Relaxed surfaces of AlOCl (Pmmn)

Miller indices refer to the conventional cell with roughly a = 3.7 Å, b = 3.2 Å, c = 7.7 Å. A slab's termination, or an adsorbate's site, needn't be the most stable one. Unless it was free, the lattice is the bulk crystal's, which may come from another functional.

A (001) slab (4 Al, 4 Cl and 4 O atoms), relaxed in r2SCAN+rVV10:
12
Lattice="3.1579 0 0 0 3.6383 0 0 0 26.761" pbc="T T F"
Cl 0.789 0.91 7.01
Al 2.368 0.91 8.681
O 2.368 2.729 9.112
O 0.789 0.91 9.881
Al 0.789 2.729 10.312
Cl 2.368 2.729 11.982
Cl 0.789 0.91 14.779
Al 2.368 0.91 16.449
O 2.368 2.729 16.88
O 0.789 0.91 17.649
Al 0.789 2.729 18.08
Cl 2.368 2.729 19.751

A (001) slab (6 Al, 6 Cl and 6 O atoms), relaxed in r2SCAN+rVV10 with the first 6 atoms held:
18
Lattice="3.1579 0 0 0 3.6383 0 0 0 34.5796" pbc="T T F"
Cl 0.789 0.91 14.779
Al 2.368 0.91 16.459
O 2.368 2.729 16.9
O 0.789 0.91 17.68
Al 0.789 2.729 18.121
Cl 2.368 2.729 19.801
Cl 0.789 0.91 7.01
Al 2.368 0.91 8.681
O 2.368 2.729 9.112
O 0.789 0.91 9.881
Al 0.789 2.729 10.312
Cl 2.368 2.729 11.982
Cl 0.789 0.91 22.598
Al 2.368 0.91 24.268
O 2.368 2.729 24.698
O 0.789 0.91 25.467
Al 0.789 2.729 25.898
Cl 2.368 2.729 27.569
